Relaxed structures from a DFT study of one Ar atom in organosilicate glass (SiCOH) with one methyl group to each Si (modelled as Si22C22O33H66)

They can include metastable forms, forms that only their symmetry keeps from distorting, and reference structures, such as a clean host or a free molecule. Many lattices were held, and may come from another functional. Learned potentials proposed many of the starting structures, and made any amorphous part.

A cell of the film with one added Ar (1 Ar, 22 C, 66 H, 33 O and 22 Si atoms), relaxed in r2SCAN+rVV10:
144
Lattice="11.8319 -0.1017 0.5703 -0.1065 12.2159 -0.0664 0.5727 -0.072 11.2829" pbc="T T T"
H 1.619 7.799 0.253
H 5.976 5.19 0.364
H 2.642 6.349 0.36
H 9.541 0.155 0.529
Si 1.7 0.931 0.494
O 5.23 1.784 0.681
O 11.638 5.112 0.779
H 4.773 6.392 0.828
H 11.329 1.866 0.86
H 8.316 4.322 0.884
C 1.939 6.983 0.907
O 1.11 11.665 0.894
Si 7.371 11.222 1.088
C 5.322 5.512 1.179
H 4.601 4.714 1.388
C 9.006 12.031 1.409
Si 0.498 5.991 1.467
O 7.363 9.65 1.484
Si 8.26 8.329 1.748
O 2.142 1.79 1.805
H 2.471 7.407 1.765
H 3.258 9.689 1.768
O 0.046 9.482 1.877
H 9.723 11.345 1.871
O 6.145 11.938 1.913
H 9.008 0.685 2.128
Si 5.695 1.239 2.131
Si 1.061 10.706 2.212
O 7.332 7.145 2.293
O 0.975 4.857 2.53
H 9.78 3.424 2.614
C 2.759 10.128 2.639
O 6.877 2.16 2.705
Si 6.286 5.971 2.675
O 11.219 6.833 2.755
O 9.371 8.692 2.874
H 3.383 10.961 2.985
O 4.405 1.29 3.126
Si 2.924 1.957 3.202
O 7.114 4.731 3.3
Si 10.91 8.344 3.265
H 2.738 9.382 3.442
H 5.535 9.408 3.429
O 3.035 3.537 3.548
O 0.409 11.535 3.467
C 9.415 3.138 3.605
Si 7.569 3.233 3.734
H 9.793 2.135 3.831
Si 1.905 4.693 3.847
O 5.309 6.539 3.839
O 2.709 6.082 4.122
H 9.865 3.836 4.323
O 2.085 1.257 4.384
H 6.956 8.97 4.38
C 6.051 9.583 4.376
H 6.344 10.635 4.392
H 0.428 8.553 4.74
Ar 8.869 11.554 4.656
Si 1.029 0.108 4.86
Si 4.085 6.499 4.896
C 11.187 8.47 5.081
C 0.855 4.252 5.294
C 6.978 2.827 5.443
H 5.892 2.684 5.456
O 3.889 8.014 5.458
H 10.777 9.398 5.494
H 12 3.34 5.61
H 0.258 5.117 5.607
H 10.72 7.632 5.606
H 10.812 1.39 5.779
H 7.434 1.893 5.792
Si 4.971 9.197 5.802
O 1.702 11.303 5.783
H 4.463 4.289 5.909
H 4.01 1.276 6.061
H 1.458 3.927 6.147
H 7.226 3.61 6.166
C 4.406 5.318 6.276
H 8.395 7.58 6.257
O 4.164 10.515 6.256
C 11.473 0.757 6.375
H 7.393 6.14 6.403
H 9.154 5.987 6.451
H 10.864 -0.025 6.839
H 5.343 5.542 6.794
C 8.31 6.614 6.764
Si 2.944 11.403 6.856
C 3.666 0.93 7.039
H 3.603 5.365 7.018
O 5.873 8.695 7.067
H 7.123 11.524 7.055
H 11.889 1.373 7.182
H 2.897 1.625 7.396
H 9.547 3.226 7.465
H 4.514 0.966 7.727
H 8.367 10.525 7.819
C 7.767 11.435 7.938
H 8.55 0.078 8.019
H 1.629 5.677 7.962
H 8.2 2.443 8.31
C 9.214 2.839 8.435
H 1.964 9.721 8.368
C 2.391 10.723 8.48
Si 8.322 6.822 8.598
H 3.378 7.882 8.598
H 9.871 2.003 8.702
H 1.766 4.097 8.748
Si 5.765 8.54 8.684
H 4.336 3.042 8.776
C 1.699 5.174 8.932
H 1.624 11.359 8.933
O 9.678 7.614 9.018
H 4.441 6.561 9.118
O 7.068 7.694 9.149
C 4.257 7.637 9.201
H 11.472 9.994 9.248
H 3.227 10.669 9.185
O 8.265 5.372 9.338
H 2.623 5.499 9.413
O 5.785 10.012 9.384
Si 6.727 11.338 9.451
O 5.891 0.445 9.621
H 5.819 3.572 9.586
C 4.841 3.101 9.743
Si 9.262 4.137 9.752
O 10.788 4.713 9.839
H 0.558 1.152 10.035
H 4.024 7.86 10.244
C 10.959 9.83 10.2
H 10.055 10.448 10.201
H 4.262 3.767 10.393
Si 10.489 8.064 10.355
H 1.253 2.706 10.55
Si 12.041 5.487 10.497
O 11.802 7.104 10.47
Si 5.028 1.457 10.551
O 3.593 0.735 10.83
O 7.651 11.275 10.779
C 0.915 1.726 10.898
H 11.616 10.162 11.01
H 7.755 3.106 11.43
C 8.784 3.475 11.399
H 9.441 2.642 11.676
O 9.551 7.787 11.661

A cell of the film with one added Ar (1 Ar, 22 C, 66 H, 33 O and 22 Si atoms), relaxed in r2SCAN+rVV10:
144
Lattice="11.8319 -0.1017 0.5703 -0.1065 12.2159 -0.0664 0.5727 -0.072 11.2829" pbc="T T T"
H 1.623 7.591 0.163
H 2.563 6.104 0.427
Si 1.648 0.938 0.502
O 5.03 1.829 0.745
H 8.281 4.085 0.792
O 1.408 11.571 0.793
O 11.488 5.038 0.883
H 4.785 6.548 0.874
C 1.884 6.823 0.895
C 5.405 5.677 1.108
H 4.746 4.81 1.234
Si 7.266 11.249 1.169
H 11.199 1.502 1.4
H 3.461 9.386 1.382
O 7.242 9.644 1.422
H 9.703 11.499 1.4
Si 0.396 5.952 1.524
H 8.97 0.831 1.716
H 2.423 7.294 1.72
Si 8.238 8.39 1.687
O 2.082 1.771 1.83
O 0.206 9.432 1.751
C 8.818 11.972 1.837
O 5.952 11.918 1.896
Si 1.372 10.532 2.047
Si 5.546 1.232 2.159
C 3.048 9.819 2.298
O 7.41 7.218 2.4
H 9.759 3.158 2.595
Si 6.377 5.99 2.635
H 3.726 10.621 2.612
O 6.771 2.117 2.696
O 0.856 4.885 2.661
O 9.445 8.877 2.658
O 11.157 6.88 2.753
H 8.86 11.812 2.92
O 7.25 4.702 3.065
Si 10.938 8.443 3.146
H 3.054 9.059 3.087
O 4.293 1.272 3.201
Si 2.826 1.981 3.238
O 0.913 11.326 3.385
O 2.989 3.565 3.536
C 9.36 2.968 3.598
H 5.932 9.859 3.635
Si 7.528 3.213 3.654
H 9.663 1.964 3.906
Si 1.901 4.742 3.893
O 5.412 6.372 3.883
O 2.765 6.115 4.076
H 9.844 3.689 4.269
O 1.919 1.372 4.427
H 7.016 8.753 4.484
C 6.353 9.613 4.613
H 0.323 8.711 4.709
Si 1.038 0.038 4.773
Si 4.14 6.515 4.869
H 6.959 10.465 4.943
H 10.454 0.096 4.958
C 11.105 8.669 4.966
H 0.251 3.525 5.223
H 5.721 3.081 5.301
O 4.017 8.077 5.295
H 10.719 9.641 5.289
C 6.813 3.027 5.351
C 0.948 4.345 5.416
H 10.55 7.893 5.501
H 0.37 5.216 5.746
C 11.12 0.329 5.794
H 4.271 1.224 5.842
H 7.073 2.05 5.778
Si 5.022 9.254 5.822
O 1.666 11.505 5.936
H 7.162 3.801 6.041
H 10.97 1.379 6.06
O 4.137 10.574 6.072
H 1.605 4.036 6.234
H 4.22 4.399 6.158
H 8.331 7.651 6.258
C 4.318 5.467 6.379
H 9.106 6.061 6.374
H 7.342 6.2 6.402
H 10.699 11.94 6.585
C 8.27 6.67 6.741
Si 3.054 11.539 6.814
C 3.937 1.005 6.861
H 5.285 5.617 6.868
H 3.543 5.732 7.104
H 7.049 11.631 7.142
H 3.267 1.806 7.183
O 5.693 8.764 7.221
H 9.568 3.41 7.311
H 4.819 1.008 7.508
Ar 0.644 1.859 7.935
H 8.353 10.68 7.871
H 8.124 2.661 8.013
C 7.722 11.567 8.005
H 8.474 0.233 8.062
H 1.596 5.299 8.075
C 9.161 2.95 8.219
H 9.731 2.038 8.416
H 2.196 9.865 8.37
C 2.62 10.87 8.48
Si 8.341 6.856 8.575
H 4.545 3.138 8.686
Si 5.771 8.588 8.831
O 9.712 7.647 8.956
H 1.863 11.491 8.968
C 1.716 5.087 9.141
H 3.369 8.032 9.087
H 1.979 4.03 9.249
O 7.1 7.721 9.152
H 3.482 10.815 9.151
O 8.306 5.412 9.328
H 4.434 6.627 9.322
H 11.621 9.937 9.331
H 2.548 5.686 9.514
C 4.322 7.7 9.509
O 5.893 10.044 9.549
H 6.03 3.56 9.552
Si 6.741 11.431 9.557
O 5.792 0.446 9.734
C 5.005 3.194 9.677
Si 9.237 4.105 9.663
O 10.786 4.592 9.853
H 4.461 3.944 10.26
Si 10.476 8.033 10.342
C 11.071 9.77 10.263
H 10.222 10.463 10.278
Si 4.949 1.572 10.546
O 11.727 7.003 10.519
Si 11.984 5.391 10.584
H 4.277 7.845 10.59
O 3.405 1.066 10.684
H 0.65 2.522 10.843
O 7.729 11.462 10.851
H 11.95 0.756 11.058
H 11.738 10.01 11.098
C 0.591 1.503 11.232
C 8.698 3.322 11.239
H 7.649 3.014 11.253
H 9.311 2.431 11.426
H 6.633 5.424 11.532
O 9.428 7.791 11.57

A cell of the film with one added Ar (1 Ar, 22 C, 66 H, 33 O and 22 Si atoms), relaxed in r2SCAN+rVV10:
144
Lattice="11.8319 -0.1017 0.5703 -0.1065 12.2159 -0.0664 0.5727 -0.072 11.2829" pbc="T T T"
H 1.711 7.475 0.178
Si 1.73 0.896 0.389
H 8.715 2.802 0.412
O 8.778 7.7 0.404
H 2.668 6.012 0.496
H 10.793 9.895 0.472
O 5.163 1.877 0.681
H 8.283 4.463 0.833
O 11.624 4.881 0.792
H 4.871 6.648 0.779
O 1.359 11.569 0.765
H 11.261 1.612 0.875
C 1.95 6.716 0.927
H 4.877 4.891 1.023
C 5.504 5.79 1.023
Si 7.322 11.231 1.159
H 9.759 11.566 1.416
Si 0.423 5.848 1.46
O 7.3 9.636 1.487
H 8.965 0.872 1.643
H 3.453 9.493 1.598
O 2.103 1.796 1.698
O 0.243 9.372 1.721
H 2.436 7.209 1.774
Si 8.239 8.346 1.791
O 6.005 11.94 1.846
C 8.85 12.02 1.816
Si 5.619 1.261 2.107
Si 1.287 10.576 2.054
H 9.656 3.699 2.533
O 11.124 6.805 2.52
C 2.969 9.954 2.466
O 7.407 7.221 2.579
O 6.827 2.134 2.7
O 0.76 4.849 2.699
Si 6.272 6.06 2.67
O 9.49 8.834 2.707
H 3.61 10.78 2.797
H 8.879 11.921 2.907
O 4.326 1.326 3.094
Si 2.849 2.006 3.113
Si 10.995 8.324 3.078
O 6.946 4.727 3.28
H 2.935 9.218 3.278
O 0.645 11.404 3.302
H 9.735 2.222 3.498
C 9.341 3.242 3.475
O 2.958 3.589 3.453
H 5.79 9.732 3.603
Si 7.502 3.256 3.688
O 5.161 6.576 3.727
Si 1.823 4.688 3.915
O 2.601 6.097 4.185
O 1.98 1.337 4.291
H 9.823 3.807 4.282
H 0.535 8.222 4.517
H 6.918 8.739 4.53
C 6.217 9.574 4.597
Si 0.976 0.114 4.679
Si 4.018 6.549 4.867
C 11.321 8.38 4.88
H 6.779 10.476 4.867
H 10.848 1.464 5.094
H 11.151 9.386 5.263
C 7 2.835 5.422
C 0.92 4.167 5.432
H 10.683 7.688 5.434
O 3.863 8.076 5.408
H 5.926 2.63 5.479
H 10.406 -0.104 5.77
C 11.173 0.675 5.779
H 7.524 1.933 5.76
H 12.061 3.248 5.786
H 0.34 5.007 5.832
Si 4.913 9.258 5.845
O 1.587 11.481 5.787
H 4.491 4.365 5.904
H 3.884 1.436 6.047
H 7.232 3.638 6.128
O 4.07 10.614 6.073
H 1.608 3.825 6.212
C 4.433 5.401 6.252
H 8.482 7.813 6.295
H 9.205 6.196 6.389
H 7.449 6.385 6.354
H 5.394 5.654 6.714
C 8.376 6.819 6.742
H 11.212 1.099 6.787
Si 2.897 11.499 6.776
C 3.652 1.006 7.026
H 3.671 5.453 7.036
H 7.015 11.701 7.141
O 5.629 8.796 7.231
H 2.93 1.661 7.528
H 9.453 3.103 7.476
H 4.571 0.988 7.619
Ar 10.877 10.221 7.66
H 8.153 10.465 7.689
C 7.725 11.441 7.935
H 8.634 -0.034 7.992
H 1.591 5.642 7.998
H 1.994 9.733 8.222
H 8.055 2.433 8.336
C 2.404 10.736 8.383
C 9.085 2.785 8.457
H 4.589 3.101 8.631
Si 8.367 6.916 8.584
H 9.694 1.933 8.784
H 1.86 4.082 8.79
Si 5.742 8.605 8.837
H 1.633 11.338 8.876
C 1.693 5.149 8.97
O 7.089 7.75 9.13
O 9.711 7.686 9.087
H 3.357 8.001 9.077
H 3.25 10.666 9.075
O 8.314 5.423 9.233
H 4.442 6.627 9.385
H 2.578 5.556 9.463
C 4.307 7.704 9.53
Si 6.807 11.388 9.528
H 5.958 3.662 9.604
O 5.857 10.064 9.557
O 5.978 0.499 9.673
C 4.975 3.18 9.65
Si 9.207 4.135 9.713
O 10.782 4.571 9.807
H 11.936 9.864 10.102
H 4.312 3.849 10.211
H 1.006 2.482 10.41
Si 5.063 1.549 10.501
Si 12.005 5.337 10.533
Si 10.443 7.964 10.515
H 10.288 10.417 10.466
H 12.268 0.729 10.643
O 11.703 6.937 10.617
H 4.239 7.889 10.604
O 3.588 0.882 10.674
C 11.056 9.679 10.717
O 7.795 11.362 10.824
C 0.804 1.504 10.855
C 8.68 3.589 11.389
H 7.631 3.296 11.455
H 6.821 5.623 11.51

A cell of the film with one added Ar (1 Ar, 22 C, 66 H, 33 O and 22 Si atoms), relaxed in r2SCAN+rVV10:
144
Lattice="11.8319 -0.1017 0.5703 -0.1065 12.2159 -0.0664 0.5727 -0.072 11.2829" pbc="T T T"
H 1.707 7.48 0.181
Si 1.72 0.904 0.385
O 8.771 7.692 0.386
H 2.666 6.02 0.512
H 10.783 9.887 0.478
O 5.155 1.867 0.673
H 8.273 4.425 0.828
O 11.62 4.889 0.812
H 4.862 6.637 0.787
O 1.354 11.577 0.766
H 11.245 1.598 0.876
C 1.947 6.728 0.936
H 4.867 4.88 1.036
C 5.496 5.777 1.028
Si 7.312 11.226 1.151
H 9.75 11.553 1.417
Si 0.422 5.858 1.477
O 7.284 9.628 1.462
H 3.446 9.504 1.614
H 8.958 0.859 1.661
O 2.099 1.808 1.691
O 0.236 9.38 1.721
H 2.432 7.227 1.78
Si 8.229 8.342 1.77
O 5.995 11.931 1.842
C 8.841 12.005 1.82
Si 5.61 1.253 2.1
Si 1.277 10.586 2.057
H 9.664 3.634 2.513
O 11.125 6.815 2.542
C 2.957 9.965 2.479
O 7.404 7.218 2.566
O 6.818 2.126 2.693
O 0.762 4.859 2.713
Si 6.279 6.049 2.668
O 9.479 8.841 2.68
H 3.596 10.792 2.811
H 8.867 11.891 2.91
O 4.317 1.319 3.088
Si 2.845 2.01 3.107
Si 10.98 8.341 3.076
O 6.971 4.719 3.264
H 2.919 9.231 3.291
O 0.627 11.412 3.302
H 9.732 2.185 3.521
C 9.345 3.207 3.468
O 2.963 3.591 3.452
H 5.812 9.743 3.606
Si 7.506 3.242 3.679
O 5.179 6.556 3.742
Si 1.833 4.692 3.921
O 2.614 6.1 4.188
O 1.972 1.343 4.284
H 9.829 3.794 4.258
H 6.93 8.727 4.522
H 0.488 8.391 4.558
C 6.24 9.57 4.598
Si 0.977 0.116 4.68
Si 4.03 6.548 4.874
C 11.26 8.432 4.884
H 6.814 10.462 4.876
H 10.858 1.479 5.133
H 0.244 3.354 5.229
H 10.965 9.415 5.254
C 6.996 2.835 5.413
C 0.936 4.171 5.442
H 10.681 7.677 5.421
O 3.88 8.08 5.403
H 5.918 2.651 5.47
H 10.41 -0.094 5.795
C 11.183 0.679 5.805
H 7.503 1.925 5.756
H 0.357 5.012 5.843
Si 4.932 9.26 5.844
O 1.608 11.478 5.772
H 4.487 4.369 5.929
H 3.889 1.442 6.026
H 7.242 3.638 6.116
O 4.094 10.62 6.069
H 1.626 3.831 6.221
C 4.431 5.409 6.27
H 8.479 7.806 6.289
H 9.204 6.19 6.381
H 7.447 6.378 6.353
H 5.39 5.659 6.736
C 8.376 6.813 6.737
H 11.235 1.091 6.818
Si 2.915 11.504 6.763
C 3.662 1.014 7.007
H 3.665 5.467 7.049
H 7.01 11.693 7.134
O 5.641 8.794 7.232
H 2.939 1.667 7.51
H 9.485 3.111 7.463
H 4.584 1.003 7.597
Ar 10.901 10.249 7.677
H 8.16 10.471 7.69
C 7.721 11.443 7.93
H 8.622 -0.022 7.986
H 1.599 5.632 8.018
H 2.02 9.736 8.213
H 8.091 2.42 8.312
C 9.117 2.783 8.441
C 2.423 10.743 8.373
H 4.574 3.11 8.632
Si 8.375 6.911 8.579
H 9.734 1.938 8.767
H 1.866 4.074 8.814
Si 5.752 8.599 8.838
H 1.647 11.341 8.862
C 1.698 5.142 8.991
O 7.101 7.747 9.132
O 9.725 7.679 9.075
H 3.366 7.999 9.084
H 3.269 10.681 9.065
O 8.325 5.418 9.228
H 4.449 6.618 9.368
H 2.582 5.55 9.484
C 4.318 7.693 9.527
Si 6.801 11.389 9.522
C 4.971 3.181 9.648
H 5.957 3.656 9.595
O 5.862 10.058 9.559
O 5.961 0.494 9.662
Si 9.215 4.127 9.708
O 10.787 4.567 9.825
H 11.947 9.86 10.116
H 4.319 3.853 10.219
H 0.986 2.495 10.426
Si 5.053 1.547 10.493
Si 12.008 5.335 10.549
Si 10.446 7.96 10.508
H 10.295 10.415 10.462
H 12.261 0.743 10.632
O 11.707 6.936 10.622
H 4.257 7.867 10.603
O 3.574 0.888 10.664
C 11.059 9.675 10.72
O 7.79 11.376 10.819
C 0.79 1.509 10.855
H 7.614 3.282 11.424
C 8.667 3.564 11.372
H 6.806 5.607 11.51
H 9.261 2.692 11.67

A cell of the film (22 C, 66 H, 33 O and 22 Si atoms), relaxed in r2SCAN+rVV10:
143
Lattice="11.8319 -0.1017 0.5703 -0.1065 12.2159 -0.0664 0.5727 -0.072 11.2829" pbc="T T T"
H 1.641 7.7 0.242
H 6.02 5.239 0.291
Si 1.719 0.919 0.397
H 2.61 6.228 0.463
O 5.192 1.809 0.68
H 11.265 1.646 0.777
H 8.296 4.353 0.844
O 11.601 5.074 0.8
H 4.771 6.383 0.78
O 1.22 11.622 0.782
C 1.908 6.911 0.95
C 5.348 5.513 1.109
Si 7.289 11.198 1.186
H 4.652 4.686 1.286
O 7.206 9.592 1.432
H 9.739 11.419 1.388
Si 0.421 5.982 1.494
H 9.018 0.756 1.704
O 2.108 1.798 1.714
Si 8.192 8.327 1.683
O 0.063 9.468 1.745
H 3.31 9.588 1.678
H 2.423 7.362 1.803
C 8.863 11.898 1.839
O 5.997 11.904 1.916
Si 5.616 1.231 2.131
Si 1.123 10.653 2.09
O 7.364 7.102 2.301
C 2.8 10.036 2.537
H 9.712 3.511 2.576
O 0.833 4.897 2.633
Si 6.27 5.953 2.635
O 6.827 2.11 2.71
O 11.124 6.866 2.69
O 9.342 8.787 2.732
H 3.427 10.866 2.889
H 8.93 11.751 2.922
O 4.319 1.317 3.111
Si 2.841 1.993 3.138
Si 10.866 8.403 3.151
O 7.04 4.694 3.292
H 2.759 9.297 3.345
O 0.477 11.49 3.335
C 9.369 3.122 3.54
O 2.961 3.573 3.479
H 9.742 2.098 3.64
H 5.832 9.737 3.586
Si 7.527 3.201 3.714
O 5.259 6.546 3.756
Si 1.852 4.717 3.882
O 2.669 6.105 4.141
O 1.962 1.321 4.31
H 9.845 3.733 4.317
H 6.943 8.679 4.463
C 6.278 9.541 4.564
Si 0.968 0.102 4.742
H 0.338 8.675 4.66
H 6.885 10.413 4.835
Si 4.072 6.548 4.853
C 11.106 8.582 4.968
H 10.682 9.521 5.337
C 6.974 2.802 5.438
C 0.892 4.234 5.378
O 3.915 8.084 5.369
H 10.682 1.281 5.454
H 5.891 2.644 5.473
H 10.623 7.76 5.503
H 12.039 3.313 5.715
H 0.299 5.08 5.743
O 1.653 11.375 5.729
H 7.45 1.877 5.785
Si 4.978 9.247 5.822
H 4.5 4.373 5.931
H 3.875 1.42 6.042
C 11.268 0.632 6.111
H 7.227 3.594 6.15
O 4.161 10.618 6.066
H 1.547 3.9 6.189
H 8.357 7.653 6.223
C 4.425 5.413 6.266
H 10.524 12.009 6.345
H 9.147 6.072 6.364
H 7.385 6.188 6.37
C 8.302 6.676 6.714
Si 2.939 11.451 6.75
H 5.359 5.671 6.774
C 3.624 0.982 7.012
H 11.513 1.2 7.014
H 3.625 5.47 7.01
H 7.295 11.526 7.126
O 5.675 8.763 7.209
H 9.566 3.228 7.435
H 2.867 1.615 7.49
H 4.525 0.993 7.634
H 8.478 10.495 7.947
H 1.639 5.699 8.004
C 7.911 11.43 8.027
H 8.729 0.043 8.109
H 2.061 9.671 8.211
H 8.215 2.448 8.277
C 9.225 2.85 8.406
C 2.456 10.682 8.358
Si 8.354 6.86 8.549
H 9.883 2.022 8.692
H 4.471 3.075 8.696
H 1.843 4.141 8.82
Si 5.783 8.603 8.818
H 1.679 11.27 8.857
C 1.719 5.216 8.984
O 9.729 7.631 8.954
H 3.309 10.633 9.044
O 7.124 7.745 9.121
H 3.391 8.031 9.151
O 8.294 5.403 9.277
H 11.489 10.008 9.27
H 4.473 6.637 9.364
H 2.618 5.596 9.472
C 4.359 7.711 9.543
O 5.906 10.072 9.511
Si 6.843 11.402 9.526
O 5.982 0.496 9.622
H 5.907 3.617 9.579
C 4.925 3.143 9.688
Si 9.267 4.157 9.713
O 10.802 4.706 9.82
H 0.573 1.045 9.933
C 10.991 9.827 10.228
H 4.309 3.813 10.3
Si 10.475 8.069 10.336
H 10.117 10.486 10.279
Si 5.065 1.502 10.51
H 1.103 2.644 10.507
Si 12.031 5.48 10.523
O 11.768 7.094 10.522
H 4.349 7.869 10.625
O 3.608 0.801 10.719
C 0.868 1.622 10.816
O 7.763 11.41 10.868
H 11.685 10.098 11.03
H 7.746 3.122 11.395
C 8.769 3.504 11.361
H 9.438 2.68 11.638
O 9.445 7.796 11.572
